Relaxed structures from a DFT study of interstitial H in amorphous In-Ga-Zn oxide (In:Ga:Zn = 3:1:2)

They can include metastable forms and reference structures, such as a clean host or a free molecule. Learned potentials proposed many of the starting structures, and made any amorphous part.

A periodic cell (Ga12HIn36O96Zn24, charge +1), relaxed in r2SCAN:
169
Lattice="12.9662 0 0 0 12.9662 0 0 0 12.9662" pbc="T T T"
O 12.498 9.523 0.006
Ga 0.57 0.369 0.101
Ga 8.783 11.859 0.279
In 10.576 2.129 0.608
In 12.222 5.409 0.585
O 1.175 4.617 0.836
Zn 7.357 1.812 0.853
O 8.789 3.132 0.922
Zn 3.833 12.903 0.9
Zn 8.31 4.989 1.025
O 6.504 5.806 1.022
O 4.883 11.135 1.048
O 12.49 12.17 1.078
O 2.005 0.394 1.222
In 10.755 9.252 1.232
O 7.433 12.862 1.222
Zn 5.038 4.576 1.379
O 5.774 2.75 1.525
O 4.574 7.936 1.647
In 0.606 10.474 1.63
In 3.461 9.665 1.669
O 11.701 7.11 1.802
In 6.832 7.889 1.845
O 1.497 8.387 1.774
O 9.614 11.118 1.799
O 11.368 3.916 1.927
O 9.011 8.27 2.057
O 3.54 5.283 2.396
H 12.126 3.765 2.508
Ga 1.991 4.273 2.507
O 10.233 1.28 2.567
In 6.021 11.971 2.658
O 4.228 0.319 2.84
In 11.209 12.326 2.789
O 8.798 5.27 2.881
Zn 0.448 7.127 2.943
O 6.879 9.878 2.929
O 11.875 10.131 2.918
O 2.24 10.847 2.926
Zn 9.81 3.453 3.117
O 2.642 2.658 3.163
In 10.111 6.874 3.189
In 1.958 0.586 3.286
In 4.814 2.245 3.315
O 0.656 5.177 3.443
Zn 8.62 0.949 3.647
In 4.147 6.757 3.641
In 8.889 10.116 3.636
O 6.29 7.003 3.727
O 12.868 0.136 3.995
O 6.815 0.451 4.012
In 7.12 4.923 4.127
O 9.612 12.088 4.289
O 8.333 2.941 4.379
O 5.325 3.932 4.418
Zn 2.015 9.488 4.364
O 3.859 8.667 4.55
O 10.011 8.548 4.618
O 5.192 11.175 4.633
O 11.078 3.367 4.718
O 11.242 6.024 4.673
O 0.578 8.18 4.652
In 6.004 9.165 4.735
Zn 11.855 9.338 4.764
Zn 12.049 1.7 4.9
Ga 12.613 4.598 4.96
O 2.297 0.34 5.374
O 0.512 2.909 5.466
O 3.614 6.163 5.595
O 7.712 10.389 5.552
In 3.578 11.674 5.82
In 6.701 12.29 5.767
O 8.058 5.475 5.882
O 1.711 10.702 5.856
In 9.4 3.671 6.028
O 11.689 10.754 6.089
In 0.3 12.249 6.186
In 4.23 4.332 6.299
In 10.325 6.929 6.294
In 9.993 11.98 6.348
O 0.313 5.593 6.372
Ga 0.567 7.374 6.376
O 11.486 0.548 6.493
O 6.152 7.997 6.491
In 2.035 2.07 6.602
O 4.212 2.281 6.694
O 8.284 0.164 6.825
In 4.021 7.903 6.786
O 11.931 8.095 6.994
O 5.064 12.598 7.069
Ga 7.101 6.466 7.166
Zn 7.995 9.425 7.203
O 10.319 5.06 7.259
O 8.786 7.69 7.415
O 1.956 7.985 7.436
O 3.849 10.088 7.376
O 5.692 5.139 7.5
O 2.285 3.886 7.647
O 9.841 2.491 7.785
Zn 1.912 9.934 7.786
O 0.857 0.785 7.88
Zn 11.892 1.744 8.01
O 9.588 10.592 8.018
Zn 0.556 4.754 8.073
In 11.576 9.81 8.163
Ga 8.602 1.202 8.291
In 5.241 1.402 8.311
O 0.377 10.966 8.255
O 6.733 10.124 8.616
O 7.143 2.269 8.711
Ga 10.391 4.205 8.849
In 4.895 11.185 8.841
O 12.161 3.574 8.934
O 4.395 7.577 8.857
O 7.153 6.62 9.076
O 0.579 6.269 9.305
Zn 9.068 7.304 9.342
Zn 2.716 3.425 9.442
In 5.267 5.583 9.502
In 2.44 7.176 9.62
In 0.441 12.499 9.643
O 5.908 12.81 9.599
O 9.033 0.024 9.668
O 10.493 6.008 9.828
In 8.339 10.925 9.789
O 2.974 11.676 9.829
In 6.149 8.437 9.906
O 11.474 8.634 9.91
O 11.796 1.149 9.969
O 4.023 2.063 9.951
O 3.284 5.228 10.003
Ga 12.103 6.926 10.191
O 9.256 3.647 10.251
O 8.278 8.815 10.317
Ga 7.566 3.01 10.366
O 1.783 8.995 10.422
O 11.544 11.529 10.35
Ga 10.538 0.055 10.776
Zn 3.192 0.413 10.832
O 6.304 4.262 10.858
O 4.868 9.977 10.874
In 12.534 2.869 10.991
O 1.525 3.323 10.957
Ga 2.988 10.244 11.05
O 5.505 6.933 11.266
Zn 6.402 0.04 11.429
O 1.331 0.129 11.398
Zn 11.43 9.922 11.374
Zn 9.815 5.095 11.476
O 7.022 1.876 11.754
O 7.547 11.458 11.785
In 5.001 2.638 11.878
In 2.295 4.903 12.04
Zn 6.86 5.835 12.005
O 12.695 6.728 11.956
O 2.694 6.955 12.073
O 4.574 0.573 12.228
O 11.268 4.088 12.189
Zn 8.563 8.396 12.211
O 8.725 6.3 12.443
O 9.778 9.898 12.437
O 9.883 0.267 12.49
In 1.141 8.25 12.537
Zn 5.972 10.383 12.539
O 4.063 4.17 12.737
O 12.439 1.793 12.819
Zn 4.454 7.252 12.813
O 2.424 10.135 12.823
O 6.817 8.728 12.946

A periodic cell (Ga12HIn36O96Zn24, charge +1), relaxed in HSE06:
169
Lattice="12.9662 0 0 0 12.9662 0 0 0 12.9662" pbc="T T T"
O 12.568 9.521 0.013
Ga 0.589 0.367 0.1
Ga 8.719 12.039 0.348
In 10.6 2.155 0.629
In 12.226 5.421 0.566
O 1.169 4.64 0.841
Zn 7.313 1.921 0.87
O 8.819 3.158 0.945
Zn 3.855 12.939 0.909
Zn 8.27 5.007 1.041
O 6.462 5.839 0.98
O 4.91 11.163 1.073
O 12.536 12.165 1.097
O 2.02 0.421 1.225
In 10.773 9.211 1.204
O 7.383 0.005 1.266
Zn 5.015 4.598 1.355
In 0.605 10.443 1.645
O 5.876 2.888 1.73
O 4.575 7.967 1.67
In 3.479 9.689 1.671
O 9.601 11.132 1.708
O 11.676 7.095 1.801
O 1.502 8.382 1.785
O 11.368 3.94 1.919
In 6.822 7.895 1.866
O 8.999 8.288 2.092
O 3.534 5.282 2.429
H 12.114 3.832 2.519
Ga 1.972 4.295 2.509
O 10.248 1.253 2.556
In 6.001 11.996 2.701
In 11.216 12.305 2.759
O 4.244 0.376 2.856
O 8.758 5.294 2.895
Zn 0.436 7.135 2.94
O 6.872 9.882 2.945
O 11.844 10.117 2.886
O 2.24 10.836 2.915
Zn 9.789 3.489 3.102
O 2.595 2.673 3.169
In 10.09 6.879 3.195
In 1.943 0.596 3.282
In 4.733 2.318 3.337
O 0.628 5.175 3.444
Zn 8.635 0.946 3.635
In 8.893 10.095 3.595
In 4.154 6.756 3.662
O 6.278 6.977 3.72
O 12.875 0.134 3.986
O 6.888 0.36 4.056
In 7.095 4.883 4.137
O 9.659 12.012 4.261
O 8.337 2.94 4.377
Zn 2.032 9.499 4.38
O 5.299 3.932 4.494
O 0.58 8.195 4.646
O 10.012 8.546 4.615
O 3.868 8.661 4.567
O 5.181 11.174 4.649
O 11.065 3.366 4.703
O 11.202 6.01 4.668
In 6.001 9.173 4.741
Zn 11.842 9.337 4.75
Zn 12.041 1.697 4.886
Ga 12.592 4.596 4.959
O 2.307 0.358 5.364
O 0.483 2.91 5.498
O 7.713 10.362 5.547
O 3.6 6.17 5.608
In 3.59 11.705 5.835
In 6.726 12.243 5.795
O 8.021 5.435 5.887
O 1.732 10.737 5.864
In 9.396 3.669 6.017
O 11.722 10.754 6.087
In 0.306 12.258 6.18
In 4.201 4.344 6.329
In 10.334 6.923 6.291
In 10.018 11.955 6.32
O 0.289 5.607 6.357
Ga 0.572 7.382 6.36
O 11.485 0.534 6.476
O 6.134 7.989 6.477
In 2.011 2.071 6.61
O 4.172 2.292 6.724
O 8.318 0.112 6.836
In 4.012 7.915 6.778
O 11.929 8.091 6.96
Ga 7.082 6.46 7.143
O 5.091 12.603 7.068
Zn 8.027 9.427 7.205
O 10.297 5.054 7.251
O 8.786 7.674 7.39
O 1.951 8.004 7.423
O 3.863 10.108 7.379
O 5.67 5.139 7.507
O 2.26 3.888 7.642
O 9.824 2.48 7.768
Zn 1.925 9.958 7.79
O 0.845 0.768 7.874
Zn 11.879 1.737 8
O 9.625 10.58 8.019
Zn 0.528 4.758 8.054
In 11.601 9.791 8.129
Ga 8.611 1.171 8.285
In 5.231 1.402 8.293
O 0.372 10.966 8.283
O 6.76 10.155 8.619
O 7.142 2.225 8.71
Ga 10.384 4.199 8.835
O 4.381 7.585 8.841
In 4.914 11.187 8.843
O 12.143 3.567 8.931
O 7.14 6.632 9.047
O 0.587 6.264 9.293
Zn 9.056 7.292 9.317
Zn 2.685 3.45 9.442
In 5.259 5.613 9.482
In 2.438 7.158 9.602
O 5.847 12.835 9.62
In 0.396 12.501 9.656
O 9.03 12.964 9.679
O 10.5 6.014 9.822
In 8.382 10.893 9.805
O 3.004 11.629 9.839
O 3.979 2.05 9.903
In 6.151 8.444 9.874
O 11.549 8.632 9.861
O 11.779 1.151 9.966
O 3.298 5.233 10.021
O 9.235 3.655 10.221
Ga 12.119 6.922 10.188
Ga 7.555 3.014 10.34
O 8.257 8.806 10.3
O 1.835 8.948 10.448
O 11.543 11.548 10.429
Ga 10.526 0.066 10.8
Zn 3.203 0.365 10.822
O 6.269 4.253 10.805
O 4.92 9.97 10.875
In 12.531 2.861 10.988
O 1.495 3.376 10.954
Ga 3.038 10.203 11.049
O 5.51 6.948 11.234
O 1.328 0.129 11.382
Zn 6.418 0.055 11.425
Zn 11.495 9.872 11.361
Zn 9.832 5.076 11.457
In 4.963 2.634 11.74
O 6.996 1.915 11.754
O 7.595 11.484 11.832
Zn 6.834 5.818 11.977
O 12.712 6.736 11.952
In 2.32 4.896 12.067
O 2.727 6.925 12.132
O 4.575 0.596 12.22
O 11.285 4.085 12.184
Zn 8.533 8.308 12.198
O 8.697 6.231 12.424
O 9.885 9.61 12.386
O 9.858 0.348 12.495
In 1.186 8.233 12.555
Zn 6.012 10.38 12.563
O 12.434 1.771 12.803
O 4.02 4.03 12.777
Zn 4.501 7.307 12.811
O 2.492 10.099 12.817
O 6.804 8.7 12.961

A periodic cell (Ga12In36O96Zn24), relaxed in r2SCAN:
168
Lattice="12.9662 0 0 0 12.9662 0 0 0 12.9662" pbc="T T T"
O 12.618 9.525 0.001
Ga 0.578 0.353 0.086
Ga 8.756 12.02 0.325
O 8.73 3.187 0.378
In 10.615 2.315 0.623
In 12.244 5.323 0.662
Zn 7.359 1.889 0.768
O 1.224 4.57 0.859
Zn 3.854 12.885 0.878
Zn 8.34 4.921 1.043
O 6.507 5.797 0.994
O 4.94 11.127 1.037
O 12.514 12.148 1.066
O 2.023 0.365 1.203
In 10.829 9.196 1.194
O 7.414 12.955 1.257
Zn 5.09 4.513 1.384
In 0.641 10.472 1.645
O 4.623 7.935 1.653
In 3.513 9.662 1.675
O 9.627 11.111 1.695
O 6.03 2.859 1.8
O 11.177 3.997 1.83
O 11.761 7.138 1.816
In 6.882 7.848 1.837
O 1.57 8.384 1.801
O 9.042 8.273 2.074
O 3.592 5.257 2.382
O 10.193 1.291 2.511
Ga 2.035 4.245 2.524
In 6.042 11.97 2.667
In 11.191 12.348 2.723
O 4.264 0.31 2.811
O 8.764 5.292 2.874
Zn 0.51 7.118 2.932
O 6.912 9.875 2.906
O 11.874 10.125 2.893
O 2.282 10.842 2.93
O 2.718 2.636 3.166
Zn 10.017 3.575 3.242
In 10.15 6.839 3.151
In 1.982 0.599 3.267
In 4.893 2.198 3.397
O 0.778 5.226 3.484
Zn 8.594 1.028 3.58
In 4.17 6.742 3.625
In 8.939 10.072 3.575
O 6.311 6.997 3.729
O 12.888 0.108 3.953
O 6.821 0.466 4.04
In 7.132 4.868 4.11
O 9.631 12.034 4.238
O 8.427 2.962 4.35
Zn 2.05 9.463 4.354
O 5.348 3.908 4.493
O 3.893 8.653 4.543
O 11.234 5.938 4.64
O 0.607 8.169 4.647
O 10.05 8.502 4.608
O 5.233 11.145 4.617
In 6.052 9.125 4.713
Zn 11.877 9.307 4.726
Zn 12.119 1.667 4.875
O 11.143 3.324 4.853
Ga 12.676 4.56 4.905
O 2.328 0.294 5.35
O 0.623 2.871 5.362
O 7.757 10.345 5.534
O 3.62 6.155 5.585
In 3.612 11.632 5.799
In 6.755 12.239 5.756
O 8.072 5.435 5.871
O 1.746 10.663 5.863
In 9.406 3.638 6.076
O 11.73 10.711 6.066
In 0.333 12.209 6.164
In 4.226 4.319 6.304
In 10.35 6.881 6.26
In 10.03 11.933 6.297
O 0.312 5.56 6.355
Ga 0.604 7.339 6.356
O 11.525 0.5 6.463
O 6.181 7.973 6.489
In 2.068 2.029 6.584
O 4.233 2.247 6.67
O 8.33 0.113 6.82
In 4.048 7.877 6.78
O 11.957 8.039 6.96
O 5.105 12.553 7.041
Ga 7.132 6.439 7.146
Zn 8.043 9.396 7.197
O 10.292 5.048 7.301
O 8.826 7.658 7.399
O 1.978 7.944 7.443
O 3.882 10.048 7.363
O 5.709 5.115 7.483
O 2.307 3.869 7.614
O 9.874 2.434 7.791
Zn 1.945 9.898 7.803
O 0.885 0.747 7.859
Zn 11.893 1.701 7.983
O 9.641 10.554 8.002
Zn 0.569 4.736 8.052
In 11.611 9.74 8.129
Ga 8.637 1.143 8.297
In 5.283 1.357 8.263
O 0.394 10.921 8.256
O 6.791 10.102 8.614
O 7.179 2.222 8.703
In 4.941 11.136 8.822
O 12.204 3.525 8.896
Ga 10.442 4.19 8.879
O 4.426 7.539 8.852
O 7.196 6.578 9.054
Zn 9.117 7.238 9.324
Zn 2.709 3.407 9.411
O 0.629 6.184 9.353
In 5.314 5.554 9.482
In 2.484 7.108 9.638
In 0.415 12.46 9.632
O 5.92 12.774 9.575
O 9.061 12.938 9.68
In 8.422 10.863 9.807
O 3.014 11.595 9.808
O 11.811 1.104 9.936
O 3.994 1.985 9.852
O 10.535 5.967 9.863
In 6.201 8.398 9.898
O 11.599 8.575 9.877
O 3.348 5.162 10.031
O 9.289 3.596 10.235
Ga 12.156 6.856 10.255
O 8.317 8.764 10.289
Ga 7.614 2.95 10.38
O 1.854 8.927 10.434
O 11.547 11.501 10.394
Ga 10.558 0.044 10.813
Zn 3.183 0.336 10.792
O 6.32 4.203 10.822
O 4.942 9.941 10.869
In 12.604 2.81 10.957
O 1.601 3.258 10.969
Ga 3.058 10.181 11.046
O 5.553 6.882 11.247
Zn 11.539 9.842 11.35
O 1.334 0.082 11.374
Zn 6.386 12.919 11.41
Zn 9.841 4.992 11.528
O 6.956 1.796 11.69
In 4.964 2.584 11.69
O 7.613 11.437 11.827
Zn 6.893 5.756 11.997
O 12.751 6.692 12.019
O 11.41 4.096 12.079
In 2.357 4.836 12.086
O 2.771 6.888 12.11
O 4.561 0.527 12.183
Zn 8.608 8.262 12.185
O 8.742 6.239 12.418
O 9.919 9.613 12.369
O 9.887 0.326 12.496
In 1.216 8.196 12.572
Zn 6.041 10.331 12.557
O 12.43 1.747 12.778
O 4.073 3.964 12.808
Zn 4.545 7.234 12.821
O 2.513 10.091 12.815
O 6.857 8.662 12.922

A periodic cell (Ga12HIn36O96Zn24, net moment 1 μB), relaxed in r2SCAN:
169
Lattice="12.9662 0 0 0 12.9662 0 0 0 12.9662" pbc="T T T"
Zn 4.53 6.993 0.046
Ga 0.681 0.429 0.077
O 6.834 8.643 0.121
Ga 8.948 11.756 0.219
In 10.562 2.018 0.416
O 8.791 3.036 0.559
In 12.134 5.435 0.642
Zn 7.342 1.793 0.765
Zn 3.956 0.044 0.897
O 0.999 4.476 0.854
O 5.956 5.828 0.902
Zn 8.697 4.847 1.102
O 4.939 11.178 1.051
O 12.628 12.269 1.139
O 2.131 0.501 1.192
In 10.914 9.354 1.241
O 7.629 12.864 1.39
Zn 4.882 4.321 1.508
In 0.754 10.554 1.514
In 3.536 9.694 1.701
O 6.067 2.8 1.8
O 11.793 7.343 1.76
O 4.539 7.943 1.821
O 1.575 8.512 1.813
O 9.767 11.218 1.824
O 10.557 4.868 1.932
In 6.853 7.638 1.917
O 9.12 8.443 1.943
H 11.797 3.089 2.041
O 10.305 1.257 2.458
Ga 1.695 4.208 2.562
O 3.388 4.99 2.63
O 8.156 5.963 2.572
In 6.029 11.886 2.692
O 4.379 0.473 2.819
In 10.077 6.832 2.941
Zn 0.475 7.346 2.892
O 6.906 9.855 2.938
O 12.061 10.209 2.911
O 2.325 10.966 2.927
In 11.411 12.338 2.904
Zn 10.265 3.228 3.049
Zn 8.675 0.43 3.126
In 2.09 0.507 3.263
O 0.498 5.432 3.331
O 1.472 2.605 3.449
In 5.544 2.022 3.626
In 4.001 6.725 3.616
In 8.929 10.061 3.569
O 6.109 7.041 3.863
O 6.939 0.439 4.051
O 8.611 3.388 4.126
In 7.146 5.055 4.148
O 0.005 0.137 4.185
O 9.691 12.021 4.28
Zn 2.01 9.562 4.36
O 10.052 8.511 4.527
O 5.494 3.841 4.572
O 10.783 5.893 4.638
O 3.793 8.666 4.613
O 5.216 11.18 4.628
Zn 12.907 2.062 4.673
O 11.444 3.348 4.659
Ga 12.377 4.968 4.734
O 0.577 8.218 4.69
In 5.971 9.115 4.711
Zn 11.867 9.345 4.706
O 2.597 0.465 5.271
O 7.747 10.352 5.542
O 3.626 6.123 5.606
O 1.715 10.771 5.848
In 6.756 12.21 5.807
In 9.585 3.857 5.877
O 8.082 5.61 5.92
In 3.598 11.701 5.855
O 11.675 10.653 6.09
O 0.326 5.571 6.186
In 10.163 7.041 6.238
In 4.277 4.309 6.337
In 0.247 12.216 6.278
Ga 0.54 7.367 6.404
In 9.992 11.905 6.391
O 0.288 2.528 6.531
O 6.171 8.049 6.549
O 4.361 2.246 6.735
O 8.307 0.155 6.804
In 2.238 1.865 6.847
In 4.033 7.876 6.773
O 11.877 7.998 6.998
O 11.504 0.179 7.071
O 5.133 12.535 7.09
O 10.416 5.154 7.235
Ga 7.09 6.499 7.237
Zn 7.902 9.423 7.232
O 3.864 10.065 7.348
O 1.954 7.963 7.424
O 8.769 7.747 7.523
O 9.842 2.585 7.64
O 2.421 3.904 7.615
O 5.7 5.166 7.553
Zn 1.945 9.945 7.736
Zn 11.866 1.903 7.821
Zn 0.506 4.541 7.814
O 1.448 0.23 7.891
O 9.546 10.531 8.054
Ga 8.684 1.247 8.215
In 11.532 9.729 8.164
In 5.333 1.331 8.33
O 0.372 10.717 8.384
O 7.192 2.243 8.718
O 6.731 10.075 8.7
Ga 10.36 4.266 8.816
O 4.372 7.546 8.857
In 4.896 11.11 8.863
O 12.111 3.639 8.972
O 0.533 6.179 9.136
O 7.178 6.618 9.139
Zn 2.706 3.477 9.448
Zn 9.101 7.355 9.435
In 2.388 7.065 9.485
O 9.041 0.053 9.616
In 5.273 5.603 9.556
In 0.43 12.419 9.589
O 5.943 12.729 9.601
In 8.351 10.921 9.822
O 11.899 1.133 9.887
O 3.97 1.985 9.861
O 10.461 5.976 9.875
O 11.44 8.54 9.926
O 3.026 11.501 9.876
In 6.178 8.395 10.014
O 3.293 5.221 10.146
O 9.258 3.608 10.216
Ga 12.129 6.831 10.157
O 11.519 11.476 10.288
Ga 7.581 2.966 10.386
O 8.296 8.823 10.457
Ga 10.592 0.054 10.635
O 1.915 8.755 10.604
Zn 3.179 0.297 10.776
In 12.53 2.885 10.936
O 1.538 3.272 10.945
O 6.262 4.189 10.869
O 4.939 9.921 10.965
Ga 3.059 10.118 11.119
O 5.513 6.888 11.304
Zn 11.471 9.883 11.336
O 1.349 0.019 11.375
Zn 6.391 12.925 11.428
Zn 9.794 5.023 11.504
O 6.968 1.806 11.723
In 4.939 2.586 11.701
O 12.735 6.642 11.928
O 7.565 11.44 11.854
Zn 6.84 5.741 12.122
O 4.589 0.514 12.151
O 11.269 4.028 12.22
In 2.28 4.774 12.165
O 9.934 0.208 12.372
Zn 8.595 8.426 12.371
O 8.688 6.215 12.503
O 2.707 6.745 12.531
O 9.825 10.001 12.462
In 1.193 8.14 12.591
Zn 6.031 10.291 12.616
O 12.477 1.771 12.745
O 3.864 3.705 12.944
O 12.603 9.554 12.899
O 2.472 10.162 12.878

A periodic cell (Ga12HIn36O96Zn24, net moment 1 μB), relaxed in HSE06:
169
Lattice="12.9662 0 0 0 12.9662 0 0 0 12.9662" pbc="T T T"
Zn 4.585 7.02 0.021
Ga 0.701 0.424 0.1
O 6.847 8.631 0.133
Ga 8.977 11.714 0.199
In 10.567 1.98 0.428
In 12.211 5.421 0.611
Zn 7.417 1.719 0.703
O 8.839 3.092 0.706
Zn 3.974 0.042 0.9
O 1.034 4.45 0.861
O 6.085 5.704 0.864
O 4.944 11.165 1.065
O 12.672 12.224 1.141
O 2.151 0.509 1.223
H 10.003 4.364 1.317
In 10.901 9.308 1.254
Zn 7.619 4.457 1.356
O 7.65 12.848 1.364
Zn 4.773 4.322 1.502
In 0.77 10.493 1.511
O 11.733 7.226 1.741
In 3.562 9.646 1.687
O 6.262 2.965 1.804
O 4.586 7.894 1.805
O 1.571 8.451 1.793
O 9.766 11.214 1.835
In 6.922 7.656 1.928
O 10.692 4.59 1.967
O 9.115 8.399 1.996
O 10.379 1.252 2.445
Ga 1.679 4.218 2.587
O 8.169 5.839 2.599
O 3.372 5.004 2.66
In 6.027 11.891 2.697
O 4.482 0.581 2.78
In 10.036 6.741 2.908
Zn 0.447 7.332 2.89
O 12.062 10.153 2.891
O 2.351 10.887 2.892
In 11.477 12.294 2.907
O 6.93 9.86 2.952
Zn 8.75 0.271 3.055
Zn 10.113 3.071 3.209
In 2.127 0.598 3.274
O 0.439 5.41 3.315
O 1.446 2.627 3.473
In 5.719 2.063 3.619
In 4.042 6.728 3.631
In 8.946 10.032 3.601
O 6.152 7.058 3.848
O 7.01 0.418 4.029
O 0.036 0.129 4.187
O 8.504 3.365 4.28
In 7.138 5.122 4.289
O 9.765 11.972 4.282
Zn 2.028 9.552 4.362
O 10.056 8.477 4.537
O 5.497 3.865 4.568
O 10.733 5.856 4.618
O 3.828 8.659 4.605
O 5.229 11.202 4.62
Zn 12.89 2.044 4.709
O 11.411 3.317 4.683
Ga 12.332 4.943 4.727
O 0.586 8.207 4.68
In 5.986 9.142 4.716
Zn 11.86 9.319 4.723
O 2.634 0.486 5.261
O 7.75 10.358 5.541
O 3.671 6.126 5.608
O 1.745 10.795 5.833
In 3.622 11.722 5.847
In 6.78 12.224 5.798
In 9.575 3.834 5.961
O 8.115 5.641 6.002
O 11.708 10.651 6.096
O 0.301 5.561 6.158
In 10.153 7.022 6.238
In 0.263 12.21 6.282
In 4.285 4.31 6.353
Ga 0.537 7.35 6.389
In 10.031 11.907 6.395
O 6.177 8.053 6.538
O 0.3 2.532 6.555
O 8.341 0.139 6.804
O 4.358 2.263 6.762
In 4.046 7.891 6.758
In 2.246 1.863 6.853
O 11.529 0.19 7.046
O 11.872 7.994 6.964
O 5.159 12.548 7.077
Zn 7.94 9.438 7.232
O 10.439 5.148 7.256
Ga 7.092 6.538 7.279
O 3.874 10.082 7.341
O 1.961 7.964 7.386
O 8.789 7.755 7.546
O 2.425 3.9 7.617
O 5.712 5.178 7.559
O 9.855 2.577 7.684
Zn 1.948 9.95 7.702
Zn 0.503 4.522 7.788
O 1.451 0.228 7.891
Zn 11.881 1.897 7.853
O 9.587 10.539 8.051
Ga 8.698 1.228 8.217
In 11.557 9.71 8.152
In 5.338 1.34 8.325
O 0.382 10.712 8.397
O 7.207 2.225 8.714
O 6.73 10.107 8.673
O 4.371 7.547 8.832
In 4.898 11.131 8.845
Ga 10.395 4.297 8.865
O 12.125 3.64 9.012
O 0.534 6.203 9.084
O 7.166 6.646 9.165
In 2.385 7.06 9.431
Zn 2.707 3.487 9.455
In 5.257 5.621 9.545
Zn 9.117 7.365 9.464
O 9.067 0.035 9.614
In 0.463 12.411 9.605
O 5.918 12.748 9.6
In 8.349 10.933 9.793
O 11.92 1.133 9.91
O 3.98 1.997 9.86
O 10.492 5.987 9.896
O 11.477 8.546 9.922
O 3.046 11.492 9.899
In 6.176 8.424 9.979
O 3.293 5.242 10.142
Ga 12.156 6.833 10.146
O 9.259 3.655 10.242
Ga 7.589 3.006 10.347
O 11.578 11.49 10.345
O 8.284 8.873 10.417
Ga 10.615 0.045 10.637
O 1.967 8.707 10.612
Zn 3.211 0.291 10.797
O 6.262 4.209 10.836
O 1.524 3.31 10.949
In 12.537 2.874 10.969
O 4.965 9.919 10.959
Ga 3.09 10.089 11.112
O 5.503 6.92 11.284
O 1.368 0.042 11.389
Zn 11.5 9.874 11.352
Zn 6.42 12.943 11.41
Zn 9.792 5.056 11.572
O 7.005 1.845 11.713
In 4.966 2.596 11.658
O 7.583 11.445 11.842
O 12.806 6.61 11.901
Zn 6.929 5.857 11.997
O 4.628 0.543 12.162
In 2.305 4.768 12.167
O 11.266 4.024 12.261
Zn 8.604 8.409 12.312
O 9.932 0.211 12.369
O 8.717 6.382 12.356
O 9.841 9.979 12.487
O 2.746 6.702 12.607
In 1.242 8.109 12.583
Zn 6.058 10.291 12.62
O 12.489 1.777 12.796
O 3.872 3.656 12.929
O 12.602 9.478 12.926
O 2.496 10.102 12.87
